Relaxed crystal structures

VAgAl (P4/nmm), relaxed in r2SCAN:
{"group": "P4/nmm", "origin": 2, "cell": {"a": 3.121, "c": 9.331}, "sites": [["V", "2c", 0.25, 0.25, 0.0599], ["Ag", "2c", 0.25, 0.25, 0.3969], ["Al", "2c", 0.25, 0.25, 0.7721]]}

VAgAl (P4/nmm), relaxed in PBEsol:
{"group": "P4/nmm", "origin": 2, "cell": {"a": 3.11, "c": 9.214}, "sites": [["V", "2c", 0.25, 0.25, 0.0596], ["Ag", "2c", 0.25, 0.25, 0.3975], ["Al", "2c", 0.25, 0.25, 0.77]]}

PrAg2Al3 (P6/mmm), relaxed in r2SCAN:
{"group": "P6/mmm", "cell": {"a": 5.556, "c": 4.364}, "sites": [["Pr", "1a", 0, 0, 0], ["Ag", "2c", "1/3", "2/3", 0], ["Al", "3g", 0.5, 0, 0.5]]}

AgZnAl2 (R-3m), relaxed in r2SCAN:
{"group": "R-3m", "cell": {"a": 2.933, "c": 25.709}, "sites": [["Ag", "3a", 0, 0, 0], ["Zn", "3b", 0, 0, 0.5], ["Al", "6c", 0, 0, 0.2482]]}

AgZnAl2 (R3m), relaxed in r2SCAN:
{"group": "R3m", "cell": {"a": 2.892, "c": 26.247}, "sites": [["Ag", "3a", 0, 0, 0], ["Zn", "3a", 0, 0, 0.7503], ["Al", "3a", 0, 0, 0.4979], ["Al", "3a", 0, 0, 0.2494]]}

Pd2AgAl (I4/mmm), relaxed in r2SCAN:
{"group": "I4/mmm", "cell": {"a": 4.122, "c": 7.086}, "sites": [["Pd", "4d", 0, 0.5, 0.25], ["Ag", "2b", 0, 0, 0.5], ["Al", "2a", 0, 0, 0]]}

AgGaAl2 (R-3m), relaxed in r2SCAN:
{"group": "R-3m", "cell": {"a": 2.992, "c": 25.63}, "sites": [["Ag", "3a", 0, 0, 0], ["Ga", "3b", 0, 0, 0.5], ["Al", "6c", 0, 0, 0.2494]]}
